Relaxed structures from a DFT study of these cases:
- the reaction Hf(hfac)2* + F* + Hhfac(g) → Hf(hfac)3* + HF(g) at a top Hf atom (originally bonded to already come out onto the surface, 6.3 Å from its site, and has 6 F) on fluorinated monoclinic HfO2(-111), with 18.3 F per nm²
- the reaction Hf(hfac)3* + F* → Hf vacancy + HfF(hfac)3(g) at a top Hf atom (originally bonded to already come out onto the surface, 6.3 Å from its site, and has 6 F) on fluorinated monoclinic HfO2(-111), with 18.3 F per nm²
- the reaction Hf* + 4 F* → Hf vacancy + HfF4(g) at a top Hf atom (originally bonded to already come out onto the surface, 6.3 Å from its site, and has 6 F) on fluorinated monoclinic HfO2(-111), with 18.3 F per nm²
- the reaction Hf* + 4 F* + 3 Hhfac(g) → Hf vacancy + HfF(hfac)3(g) + 3 HF(g) at a top Hf atom (originally bonded to already come out onto the surface, 6.3 Å from its site, and has 6 F) on fluorinated monoclinic HfO2(-111), with 18.3 F per nm²
- a top Hf atom (originally bonded to already come out onto the surface, 6.3 Å from its site, and has 6 F) carrying 2 hfac (the surface has 2 F fewer) on fluorinated monoclinic HfO2(-111), with 18.3 F per nm²
- a top Hf atom (originally bonded to already come out onto the surface, 6.3 Å from its site, and has 6 F) carrying 3 hfac (the surface has 3 F fewer) on fluorinated monoclinic HfO2(-111), with 18.3 F per nm²

They can include metastable forms and reference structures, such as a clean host or a free molecule. Learned potentials proposed many of the starting structures, and made any amorphous part.

A slab (C15F63H3Hf36O54), relaxed in r2SCAN+rVV10 with the first 48 atoms held:
171
Lattice="11.8704 0 0 -4.9449 11.0328 0 0 0 30" pbc="T T F"
F 9.338 1.95 6.002
F 3.736 5.632 6
F -1.868 9.308 6
F 6.496 1.331 6.55
F 0.893 5.012 6.549
F 7.156 8.689 6.55
F 2.478 2.904 6.79
F 8.741 6.584 6.793
F 3.136 10.257 6.793
F -0.059 2.375 6.91
F 6.208 6.051 6.912
F 0.603 9.726 6.913
F 7.902 3.656 7.112
F 2.297 7.333 7.113
F -3.308 11.009 7.113
F 10.588 0.273 7.436
F 4.982 3.952 7.436
F -0.624 7.63 7.437
O 4.238 0.622 7.831
Hf 9.644 2.478 7.787
O -1.368 4.301 7.831
Hf 4.039 6.155 7.787
O 4.898 7.978 7.832
Hf -1.566 9.832 7.787
Hf 6.326 0.195 8.047
Hf 0.721 3.875 8.045
Hf 6.986 7.552 8.046
Hf 3.796 2.488 8.232
Hf -1.809 6.166 8.234
Hf 4.457 9.844 8.233
F 8.348 0.873 8.5
F 2.743 4.551 8.499
F -2.862 8.229 8.502
Hf 0.484 0.349 8.714
Hf 6.749 4.027 8.713
Hf 1.143 7.705 8.713
F 1.806 2.053 8.871
O 5.873 2.157 8.941
F 8.072 5.729 8.873
O 0.267 5.835 8.941
F 2.467 9.407 8.875
O 6.533 9.512 8.942
O -0.677 2.062 9.205
O 5.588 5.74 9.205
O -0.017 9.419 9.206
O 8.494 3.226 9.455
O 2.889 6.904 9.455
O -2.716 10.583 9.456
O 3.793 2.942 10.168
O -1.812 6.532 10.191
O 4.484 10.283 10.151
O 6.55 0.211 10.452
O 0.969 3.841 10.469
O 7.304 7.55 10.495
O 0.229 0.234 10.796
O 6.475 3.955 10.813
O 0.866 7.626 10.809
Hf 5.449 1.995 11.104
Hf -0.075 5.624 11.087
Hf 6.168 9.309 11.084
O 4.881 7.77 11.158
O 4.164 0.423 11.292
Hf -0.332 2.242 11.294
Hf 5.993 5.995 11.303
Hf 0.35 9.675 11.306
O 9.575 1.691 11.465
Hf 8.51 3.504 11.524
O -1.343 4.046 11.472
Hf 2.93 7.154 11.485
Hf -2.704 10.829 11.535
Hf 8.315 0.141 11.63
O 4.071 5.371 11.593
O -1.596 9.051 11.578
Hf 2.734 3.817 11.743
Hf -2.856 7.448 11.758
O 2.415 9.249 11.945
O 1.7 1.923 12.07
O 8.035 5.529 12.076
O 1.682 5.603 12.234
O 7.192 1.933 12.286
O -3.989 9.256 12.382
O 4.35 2.801 12.648
O -1.099 6.566 12.618
O 5.093 10.207 12.594
O 6.08 6.465 13.346
O -0.447 1.426 13.355
O 0.514 10.088 13.361
O 3.479 7.598 13.483
O 8.703 3.598 13.591
O -2.472 10.966 13.696
O 8.107 0.12 13.786
F 6.209 3.918 13.897
O -3.143 7.255 13.913
O 2.313 3.645 13.96
F 1 7.464 14.023
Hf 2.3 9.234 14.041
Hf 1.396 1.722 14.17
Hf 7.767 5.365 14.248
F 0.08 4.978 14.271
Hf 10.282 0.025 14.378
F 5.625 1.458 14.512
Hf 7.707 2.096 14.52
F 6.319 8.835 14.549
Hf 4.341 3.362 14.631
Hf -1.054 6.801 14.568
Hf -3.381 9.196 14.703
O 4.019 5.333 14.788
Hf 4.906 7.163 14.826
O -1.321 8.749 14.859
Hf 1.933 5.56 14.983
Hf -0.602 10.684 15.098
F 4.108 9.355 15.208
F -4.638 10.942 15.234
F 3.284 1.669 15.264
F -2.342 5.483 15.403
O 9.443 1.459 15.49
F 0.597 2.498 15.721
F 6.532 6.133 15.735
F 1.226 9.635 15.695
F 7.669 3.787 15.76
F 2.895 7.233 15.867
F 0.313 6.49 16.104
F -2.425 10.462 16.102
F 8.093 8.312 16.349
F 7.232 1.353 16.394
F 5.076 3.262 16.395
F 2.12 4.558 16.563
F 4.788 0.227 16.851
F 5.37 8.056 16.998
O 4.551 10.488 17.625
Hf 8.898 1.587 17.681
O 11.123 1.311 17.779
O 9.729 3.534 17.781
F 2.457 1.722 17.862
F -1.936 6.23 17.887
F 5.942 5.095 18.241
C 0.14 2.01 18.321
C 5.066 8.276 18.342
C -1.122 4.03 18.351
O 7.454 2.934 18.484
F -3.605 11.008 18.51
O 7.397 0.271 18.65
C 1.462 1.292 18.646
F 3.943 7.616 18.583
F 0.79 9.213 18.637
C 4.895 9.784 18.607
C 0.033 3.353 18.683
C -1.28 5.494 18.789
C 6.271 2.842 18.918
F -0.102 6.077 19.033
F 6.052 7.745 19.034
C 6.23 0.461 19.074
C 5.592 1.684 19.243
H 0.857 3.86 19.161
F 4.253 4.095 19.16
C 5.588 4.195 19.159
C 0.567 10.205 19.5
H 4.571 1.724 19.584
F -0.752 10.37 19.629
O 9.458 1.424 19.734
F 1.817 1.548 19.922
F -1.997 5.514 19.926
C 5.094 10.16 19.934
C 9.844 0.425 20.396
F 5.963 4.673 20.362
H 5.422 9.411 20.637
F 1.056 9.819 20.698
C 10.131 0.752 21.868
F 11.104 1.669 21.936
F 9.036 1.257 22.443
F 5.572 10.712 22.566

A slab (C15F63H3Hf36O54), relaxed in r2SCAN+rVV10 with the first 48 atoms held:
171
Lattice="11.8704 0 0 -4.9449 11.0328 0 0 0 30" pbc="T T F"
F 9.338 1.95 6.002
F 3.736 5.632 6
F -1.868 9.308 6
F 6.496 1.331 6.55
F 0.893 5.012 6.549
F 7.156 8.689 6.55
F 2.478 2.904 6.79
F 8.741 6.584 6.793
F 3.136 10.257 6.793
F -0.059 2.375 6.91
F 6.208 6.051 6.912
F 0.603 9.726 6.913
F 7.902 3.656 7.112
F 2.297 7.333 7.113
F -3.308 11.009 7.113
F 10.588 0.273 7.436
F 4.982 3.952 7.436
F -0.624 7.63 7.437
O 4.238 0.622 7.831
Hf 9.644 2.478 7.787
O -1.368 4.301 7.831
Hf 4.039 6.155 7.787
O 4.898 7.978 7.832
Hf -1.566 9.832 7.787
Hf 6.326 0.195 8.047
Hf 0.721 3.875 8.045
Hf 6.986 7.552 8.046
Hf 3.796 2.488 8.232
Hf -1.809 6.166 8.234
Hf 4.457 9.844 8.233
F 8.348 0.873 8.5
F 2.743 4.551 8.499
F -2.862 8.229 8.502
Hf 0.484 0.349 8.714
Hf 6.749 4.027 8.713
Hf 1.143 7.705 8.713
F 1.806 2.053 8.871
O 5.873 2.157 8.941
F 8.072 5.729 8.873
O 0.267 5.835 8.941
F 2.467 9.407 8.875
O 6.533 9.512 8.942
O -0.677 2.062 9.205
O 5.588 5.74 9.205
O -0.017 9.419 9.206
O 8.494 3.226 9.455
O 2.889 6.904 9.455
O -2.716 10.583 9.456
O 4.486 10.288 10.149
O 3.796 2.946 10.167
O -1.811 6.532 10.193
O 6.551 0.213 10.45
O 0.972 3.846 10.476
O 7.305 7.55 10.495
O 0.229 0.234 10.794
O 6.476 3.956 10.812
O 0.865 7.623 10.809
Hf 5.453 1.996 11.107
Hf -0.076 5.625 11.091
O 4.877 7.769 11.14
Hf 6.168 9.308 11.08
O 4.161 0.421 11.274
Hf -0.334 2.242 11.294
Hf 5.991 5.995 11.301
Hf 0.347 9.68 11.303
O 9.578 1.691 11.463
Hf 8.507 3.5 11.529
O -1.343 4.046 11.475
Hf 2.929 7.159 11.481
Hf -2.704 10.832 11.534
Hf 8.313 0.147 11.628
O 4.072 5.373 11.6
O -1.597 9.052 11.582
Hf 2.74 3.812 11.744
Hf -2.857 7.451 11.758
O 2.409 9.256 11.935
O 1.695 1.921 12.073
O 8.037 5.527 12.078
O 7.197 1.936 12.287
O 1.685 5.607 12.253
O -3.989 9.262 12.384
O 4.343 2.774 12.647
O -1.105 6.568 12.617
O 5.083 10.191 12.587
O 6.097 6.525 13.33
O -0.447 1.407 13.35
O 0.515 10.123 13.356
O 3.473 7.613 13.472
O 8.713 3.595 13.608
O -2.463 10.972 13.699
O 8.117 0.126 13.785
F 6.181 3.983 13.811
O 2.326 3.647 13.944
O -3.137 7.267 13.918
F 0.991 7.495 13.986
Hf 2.298 9.251 14.029
Hf 1.397 1.734 14.171
Hf 7.756 5.379 14.236
F 0.067 4.985 14.256
Hf 5.362 11.022 14.372
F 5.668 1.498 14.553
Hf 7.751 2.097 14.563
Hf 4.36 3.383 14.629
Hf -1.053 6.811 14.566
F 6.314 8.895 14.552
O 4.027 5.355 14.742
Hf -3.364 9.213 14.7
Hf 4.903 7.178 14.809
Hf 1.94 5.58 14.916
O -1.308 8.762 14.859
Hf -0.596 10.704 15.102
F 4.091 9.357 15.222
F -4.609 10.975 15.246
F 3.293 1.68 15.263
F -2.35 5.509 15.436
O 9.448 1.385 15.531
F 0.545 2.56 15.665
F 7.575 3.84 15.709
F 6.519 6.143 15.72
F 1.237 9.672 15.681
F 2.896 7.234 15.849
F 0.353 6.512 16.062
F -2.408 10.462 16.115
F 8.081 8.337 16.346
F 5.04 3.322 16.408
F 7.249 1.489 16.486
F 2.127 4.564 16.494
F 4.804 0.237 16.86
F 5.409 8.015 16.931
O 9.313 3.491 17.632
O 4.93 10.481 17.617
Hf 8.949 1.437 17.728
F 2.036 1.523 17.789
O -0.72 1.679 17.894
F -1.509 6.673 17.905
F 8.362 5.84 18.003
C -1.715 4.292 18.125
F 1.098 8.738 18.212
C -0.009 2.639 18.286
C 5.224 8.214 18.295
C -2.266 5.697 18.44
C -0.414 3.965 18.46
O 2.628 10.922 18.457
F 4.062 7.651 18.596
C 5.185 9.72 18.593
C 1.406 2.229 18.724
H 0.267 4.706 18.847
O 7.476 2.529 18.888
F 6.197 7.571 18.905
C 1.501 10.939 19.025
F 2.165 3.272 19.057
F 5.409 4.398 19.109
C 0.9 9.544 19.254
C 6.373 2.261 19.429
C 5.78 1.012 19.532
F -0.408 9.587 19.515
O 9.552 1.25 19.789
F 1.287 1.441 19.817
F -2.261 5.876 19.772
C 5.353 10.041 19.932
H 4.814 0.899 19.995
C 5.695 3.492 20.048
F 1.518 8.988 20.32
C 10.038 0.285 20.426
H 5.674 9.27 20.616
F 4.562 3.178 20.688
F 6.525 4.064 20.934
C 10.29 0.589 21.909
F 10.976 1.726 22.035
F 9.115 0.733 22.539
F 6.027 10.646 22.517

A slab (C15F63H3Hf36O54), relaxed in r2SCAN+rVV10 with the first 48 atoms held:
171
Lattice="11.8704 0 0 -4.9449 11.0328 0 0 0 30" pbc="T T F"
F 9.338 1.95 6.002
F 3.736 5.632 6
F -1.868 9.308 6
F 6.496 1.331 6.55
F 0.893 5.012 6.549
F 7.156 8.689 6.55
F 2.478 2.904 6.79
F 8.741 6.584 6.793
F 3.136 10.257 6.793
F -0.059 2.375 6.91
F 6.208 6.051 6.912
F 0.603 9.726 6.913
F 7.902 3.656 7.112
F 2.297 7.333 7.113
F -3.308 11.009 7.113
F 10.588 0.273 7.436
F 4.982 3.952 7.436
F -0.624 7.63 7.437
O 4.238 0.622 7.831
Hf 9.644 2.478 7.787
O -1.368 4.301 7.831
Hf 4.039 6.155 7.787
O 4.898 7.978 7.832
Hf -1.566 9.832 7.787
Hf 6.326 0.195 8.047
Hf 0.721 3.875 8.045
Hf 6.986 7.552 8.046
Hf 3.796 2.488 8.232
Hf -1.809 6.166 8.234
Hf 4.457 9.844 8.233
F 8.348 0.873 8.5
F 2.743 4.551 8.499
F -2.862 8.229 8.502
Hf 0.484 0.349 8.714
Hf 6.749 4.027 8.713
Hf 1.143 7.705 8.713
F 1.806 2.053 8.871
O 5.873 2.157 8.941
F 8.072 5.729 8.873
O 0.267 5.835 8.941
F 2.467 9.407 8.875
O 6.533 9.512 8.942
O -0.677 2.062 9.205
O 5.588 5.74 9.205
O -0.017 9.419 9.206
O 8.494 3.226 9.455
O 2.889 6.904 9.455
O -2.716 10.583 9.456
O 4.481 10.29 10.146
O 3.801 2.946 10.173
O -1.811 6.532 10.192
O 6.549 0.215 10.458
O 0.977 3.85 10.48
O 7.303 7.555 10.487
O 0.231 0.233 10.788
O 6.474 3.954 10.814
O 0.862 7.617 10.808
Hf 5.456 2 11.116
Hf -0.076 5.625 11.093
O 4.877 7.769 11.145
Hf 6.167 9.31 11.073
O 4.166 0.423 11.289
Hf -0.322 2.24 11.294
Hf 5.988 5.997 11.297
Hf 0.346 9.675 11.305
O 9.58 1.694 11.49
Hf 8.51 3.509 11.528
O -1.341 4.045 11.472
Hf 2.927 7.158 11.483
Hf -2.703 10.834 11.53
Hf 8.305 0.141 11.636
O 4.068 5.373 11.598
O -1.598 9.051 11.579
Hf 2.741 3.81 11.75
Hf -2.862 7.45 11.752
O 2.396 9.244 11.943
O 1.735 1.917 12.052
O 8.018 5.547 12.068
O 7.206 1.943 12.298
O 1.681 5.603 12.269
O -3.993 9.263 12.387
O -1.115 6.557 12.62
O 5.077 10.19 12.564
O 4.353 2.788 12.67
O -0.373 1.389 13.298
O 6.064 6.475 13.346
O 0.499 10.096 13.365
O 3.482 7.62 13.471
O 8.671 3.663 13.595
O -2.452 10.968 13.708
O 8.065 0.078 13.779
F 6.178 3.966 13.898
O -3.154 7.255 13.913
O 2.304 3.637 13.968
F 0.971 7.464 14
Hf 2.291 9.24 14.053
Hf 1.413 1.719 14.171
Hf 10.288 0.032 14.323
F 0.038 4.961 14.283
Hf 7.731 5.387 14.25
F 5.673 1.48 14.594
Hf 7.783 2.112 14.557
Hf -1.081 6.798 14.569
F 6.331 8.778 14.571
Hf 4.349 3.375 14.655
Hf -3.384 9.193 14.708
O 3.991 5.346 14.795
Hf 4.889 7.177 14.816
Hf 1.906 5.578 14.927
O -1.327 8.749 14.857
Hf -0.609 10.693 15.075
O 9.528 1.555 15.202
F 4.135 9.381 15.243
F -4.648 10.902 15.211
F 3.289 1.68 15.284
F -2.394 5.531 15.48
F 1.205 9.652 15.706
F 0.569 2.389 15.758
F 7.628 3.769 15.787
F 6.484 6.142 15.757
F 2.84 7.281 15.813
F 0.291 6.509 16.09
F -2.415 10.46 16.119
F 5.059 3.303 16.432
F 8.109 8.306 16.362
F 7.38 1.184 16.533
F 2.047 4.587 16.528
F 4.787 0.313 16.822
F 5.203 8.044 17.123
F 0.681 0.37 17.884
F 8.046 5.776 17.982
F -0.186 8.698 18.007
O 3.74 10.103 18.139
O 10.028 1.182 18.22
C -1.141 3.439 18.231
H -0.305 4.121 18.187
F -1.696 6.152 18.17
C 10.93 2.065 18.262
F 1.443 2.35 18.341
C 9.429 3.893 18.379
F 3.681 7.19 18.432
C 4.747 7.974 18.43
Hf 7.866 1.126 18.476
O 8.395 3.171 18.495
C 0.453 1.493 18.558
C 9.158 5.389 18.593
C 4.38 9.387 18.939
O 1.421 10.676 18.902
F 4.039 4.043 19.048
F 5.713 7.402 19.127
C -0.491 9.324 19.143
O 6.247 2.223 19.245
F -1.819 9.43 19.229
C 0.203 10.694 19.221
C 5.062 1.999 19.639
C 4.433 0.77 19.665
F 0.469 1.177 19.88
F 9.007 5.604 19.915
H 3.401 0.68 19.963
C 4.314 3.26 20.092
F -0.065 8.56 20.165
C 4.743 9.677 20.263
O 8.524 0.704 20.413
F 3.162 2.956 20.706
H 5.344 8.969 20.81
C 4.315 10.826 20.902
F 5.07 3.956 20.95
C 9.655 0.053 22.359
F 10.263 1.239 22.458
F 5.534 10.149 22.838
F 8.558 0.078 23.127

A slab (C15F63H3Hf36O54), relaxed in r2SCAN+rVV10 with the first 48 atoms held:
171
Lattice="11.8704 0 0 -4.9449 11.0328 0 0 0 30" pbc="T T F"
F 9.338 1.95 6.002
F 3.736 5.632 6
F -1.868 9.308 6
F 6.496 1.331 6.55
F 0.893 5.012 6.549
F 7.156 8.689 6.55
F 2.478 2.904 6.79
F 8.741 6.584 6.793
F 3.136 10.257 6.793
F -0.059 2.375 6.91
F 6.208 6.051 6.912
F 0.603 9.726 6.913
F 7.902 3.656 7.112
F 2.297 7.333 7.113
F -3.308 11.009 7.113
F 10.588 0.273 7.436
F 4.982 3.952 7.436
F -0.624 7.63 7.437
O 4.238 0.622 7.831
Hf 9.644 2.478 7.787
O -1.368 4.301 7.831
Hf 4.039 6.155 7.787
O 4.898 7.978 7.832
Hf -1.566 9.832 7.787
Hf 6.326 0.195 8.047
Hf 0.721 3.875 8.045
Hf 6.986 7.552 8.046
Hf 3.796 2.488 8.232
Hf -1.809 6.166 8.234
Hf 4.457 9.844 8.233
F 8.348 0.873 8.5
F 2.743 4.551 8.499
F -2.862 8.229 8.502
Hf 0.484 0.349 8.714
Hf 6.749 4.027 8.713
Hf 1.143 7.705 8.713
F 1.806 2.053 8.871
O 5.873 2.157 8.941
F 8.072 5.729 8.873
O 0.267 5.835 8.941
F 2.467 9.407 8.875
O 6.533 9.512 8.942
O -0.677 2.062 9.205
O 5.588 5.74 9.205
O -0.017 9.419 9.206
O 8.494 3.226 9.455
O 2.889 6.904 9.455
O -2.716 10.583 9.456
O 3.786 2.922 10.195
O -1.793 6.567 10.174
O 4.476 10.291 10.162
O 6.587 0.206 10.47
O 0.999 3.844 10.509
O 7.275 7.552 10.476
O 0.214 0.262 10.803
O 6.483 3.944 10.815
O 0.874 7.622 10.811
Hf 5.456 2.005 11.115
Hf -0.069 5.641 11.103
Hf 6.152 9.316 11.08
O 4.871 7.771 11.204
O 4.196 0.421 11.257
Hf -0.269 2.304 11.26
O -1.374 4.084 11.326
Hf 5.97 5.988 11.289
Hf 0.362 9.675 11.273
Hf 8.543 3.498 11.521
Hf 2.922 7.133 11.515
O -1.578 9.04 11.534
Hf -2.685 10.849 11.488
O 9.648 1.694 11.593
O 4.042 5.357 11.558
Hf 8.345 0.126 11.694
Hf -2.847 7.461 11.713
Hf 2.763 3.792 11.846
O 8.017 5.539 12.018
O 2.389 9.243 12.005
O 1.754 1.834 12.075
O 7.217 1.907 12.29
O 1.668 5.592 12.264
O -3.967 9.26 12.301
O -1.148 6.544 12.633
O 5.086 10.197 12.613
O 4.462 2.846 12.723
F -0.227 2.52 13.347
O 5.956 6.271 13.356
O 0.409 10.001 13.361
O 3.429 7.55 13.538
O 8.709 3.649 13.623
O -2.248 10.895 13.575
O 8.037 0.026 13.878
O -3.213 7.323 13.859
O 2.346 3.641 14.019
F 0.87 7.461 14.048
Hf 7.672 5.368 14.116
Hf 2.192 9.134 14.09
O 0.214 0.023 14.193
Hf 1.458 1.643 14.25
F -0.01 4.992 14.323
F 6.182 8.684 14.358
Hf 7.685 2.085 14.455
Hf -3.541 9.315 14.488
O 6.438 3.749 14.558
Hf -1.172 6.807 14.597
Hf 5.207 10.706 14.551
F 5.652 1.264 14.678
Hf 4.488 3.367 14.792
F 9.753 1.596 14.881
Hf -0.699 10.624 14.94
O 3.969 5.279 15.048
Hf 4.843 7.067 14.956
O -1.479 8.767 15.011
Hf 1.833 5.469 15.091
F 3.362 1.611 15.208
F 3.913 9.24 15.33
F 9.36 5.519 15.421
F 6.649 6.14 15.724
F 1.081 9.739 15.735
F 0.701 2.189 15.906
F 2.689 7.207 15.869
F -2.759 10.718 15.877
F 0.152 6.508 16.142
F 7.639 1.788 16.336
F 7.738 8.623 16.262
F 5.904 10.313 16.415
F 4.738 3.089 16.676
F 1.875 4.489 16.672
F 5.298 7.852 16.795
F 4.332 0.043 17.199
F 8.28 4.185 17.555
F -1.02 2.953 18.072
F -2.209 5.763 18.138
Hf 6.47 9.109 18.172
F 2.005 10.503 18.261
O -3.299 9.695 18.378
O 11.458 0.322 18.509
C 8.543 5.13 18.477
O 7.616 7.316 18.457
F -0.725 9.34 18.531
O 4.478 9.887 18.505
C -1.118 10.585 18.468
C -2.644 10.759 18.524
C 7.348 6.091 18.588
C 1.832 1.01 18.723
C 0.448 1.204 18.706
H 2.507 1.843 18.851
H 5.978 4.46 18.88
C 6.108 5.531 18.859
F 2.762 6.295 18.858
C -0.14 2.591 19.006
F 0.795 3.535 19.107
C 5.079 6.392 19.226
O 5.135 7.645 19.258
F 4.455 0.293 19.354
C 2.509 10.755 19.467
F 3.689 4.486 19.617
F 8.75 4.507 19.646
C 3.97 10.298 19.571
F 7.351 1.037 19.708
C 3.723 5.823 19.664
F -0.792 2.525 20.185
O 6.666 9.447 20.249
F 1.763 10.109 20.381
C 4.562 10.388 20.834
F 3.438 6.206 20.915
C 5.855 9.961 21.075
H 3.983 10.795 21.649
F -4.346 10.913 22.421
C 6.454 10.106 22.476
F 6.856 8.916 22.935
F 5.59 10.623 23.355

A slab (C15F63H3Hf36O54), relaxed in r2SCAN+rVV10 with the first 48 atoms held:
171
Lattice="11.8704 0 0 -4.9449 11.0328 0 0 0 30" pbc="T T F"
F 9.338 1.95 6.002
F 3.736 5.632 6
F -1.868 9.308 6
F 6.496 1.331 6.55
F 0.893 5.012 6.549
F 7.156 8.689 6.55
F 2.478 2.904 6.79
F 8.741 6.584 6.793
F 3.136 10.257 6.793
F -0.059 2.375 6.91
F 6.208 6.051 6.912
F 0.603 9.726 6.913
F 7.902 3.656 7.112
F 2.297 7.333 7.113
F -3.308 11.009 7.113
F 10.588 0.273 7.436
F 4.982 3.952 7.436
F -0.624 7.63 7.437
O 4.238 0.622 7.831
Hf 9.644 2.478 7.787
O -1.368 4.301 7.831
Hf 4.039 6.155 7.787
O 4.898 7.978 7.832
Hf -1.566 9.832 7.787
Hf 6.326 0.195 8.047
Hf 0.721 3.875 8.045
Hf 6.986 7.552 8.046
Hf 3.796 2.488 8.232
Hf -1.809 6.166 8.234
Hf 4.457 9.844 8.233
F 8.348 0.873 8.5
F 2.743 4.551 8.499
F -2.862 8.229 8.502
Hf 0.484 0.349 8.714
Hf 6.749 4.027 8.713
Hf 1.143 7.705 8.713
F 1.806 2.053 8.871
O 5.873 2.157 8.941
F 8.072 5.729 8.873
O 0.267 5.835 8.941
F 2.467 9.407 8.875
O 6.533 9.512 8.942
O -0.677 2.062 9.205
O 5.588 5.74 9.205
O -0.017 9.419 9.206
O 8.494 3.226 9.455
O 2.889 6.904 9.455
O -2.716 10.583 9.456
O 3.787 2.895 10.18
O -1.813 6.575 10.175
O 4.481 10.277 10.174
O 6.595 0.199 10.465
O 0.969 3.81 10.47
O 7.287 7.561 10.51
O 0.228 0.261 10.81
O 6.486 3.932 10.806
O 0.853 7.636 10.807
Hf 5.498 1.969 11.052
Hf -0.098 5.641 11.085
Hf 6.159 9.319 11.102
Hf -0.296 2.292 11.249
O 4.889 7.766 11.235
O 4.198 0.433 11.282
O -1.386 4.07 11.334
Hf 5.966 5.983 11.295
Hf 0.365 9.672 11.313
Hf 8.532 3.492 11.528
O 4.038 5.349 11.509
Hf 2.911 7.132 11.503
Hf -2.669 10.835 11.517
O 9.63 1.688 11.573
O -1.584 9.043 11.566
Hf 8.358 0.103 11.72
Hf 2.727 3.832 11.763
Hf -2.857 7.46 11.752
O 8 5.531 12.041
O 2.41 9.225 11.98
O 1.741 1.835 12.108
O 1.658 5.59 12.119
O 7.21 1.889 12.298
O -3.965 9.286 12.368
O 4.519 2.914 12.63
O -1.18 6.503 12.635
O 5.134 10.223 12.642
F -0.272 2.452 13.354
O 5.878 6.109 13.382
O 0.438 10.025 13.372
O 3.419 7.484 13.522
O 8.697 3.626 13.634
O -2.28 10.976 13.665
O 2.432 3.649 13.889
O -3.245 7.295 13.884
O 3.102 11.024 13.89
F 0.798 7.491 14.016
Hf 7.673 5.355 14.146
Hf 2.15 9.071 14.067
Hf 1.456 1.663 14.195
F 0.1 4.977 14.257
O 0.213 0.056 14.433
F 6.126 8.617 14.392
Hf 7.715 2.035 14.466
Hf 4.53 3.249 14.538
F 5.597 1.311 14.599
Hf -1.115 6.765 14.597
Hf -3.529 9.302 14.57
Hf 5.179 10.604 14.629
O 6.458 3.695 14.669
F 9.752 1.53 14.937
Hf 4.726 6.901 14.965
O -1.495 8.709 14.993
Hf -0.674 10.583 15.136
F 3.328 1.765 15.34
O 3.981 5.035 15.271
F 3.81 9.15 15.343
F 9.393 5.485 15.433
Hf 1.787 5.036 15.486
F 0.948 2.909 15.718
F 6.614 6.127 15.717
F 1.106 9.552 15.739
F 2.61 6.932 15.81
F -2.669 10.617 16.014
F 0.157 6.271 16.185
F 7.591 1.699 16.333
F 7.673 8.577 16.317
F 5.757 10.167 16.5
F 5.126 7.748 16.77
F 4.647 0.198 16.89
F 2.069 4.578 17.28
F 5.757 3.531 17.489
F 7.765 4.378 17.515
F -0.546 8.284 17.876
F 2.644 2.058 18.093
C 6.634 4.288 18.205
Hf 6.404 8.809 18.225
O -4.495 10.754 18.336
O 6.77 6.66 18.414
C 6.008 5.661 18.504
F 0.536 2.3 18.568
O -3.348 8.384 18.624
F 1.808 7.163 18.767
O 4.93 10.336 18.764
C 1.503 0.153 18.875
C 1.654 1.68 18.923
F 9.107 1.968 18.886
H 4.136 4.707 18.947
C 4.675 5.639 18.887
F 7.476 0.555 19.129
C -1.061 8.308 19.126
C -2.389 9.067 19.06
O 4.576 7.973 19.224
F 6.877 3.633 19.343
C 4.069 6.829 19.273
C -2.382 10.427 19.341
F -1.22 7.051 19.529
C 8.595 1.019 19.683
H -1.494 10.905 19.726
C 2.619 6.797 19.775
C 4.687 10.93 19.836
F -0.175 8.906 19.926
F 1.992 2.085 20.159
F 2.247 5.58 20.185
O 6.712 8.963 20.318
F 2.444 7.653 20.783
F 8.282 1.584 20.857
C 5.274 10.693 21.082
C 6.227 9.7 21.225
H 9.912 0.238 21.938
C 6.813 9.397 22.608
F -3.724 9.524 22.579
F 6.523 8.137 22.956
F 6.338 10.211 23.556
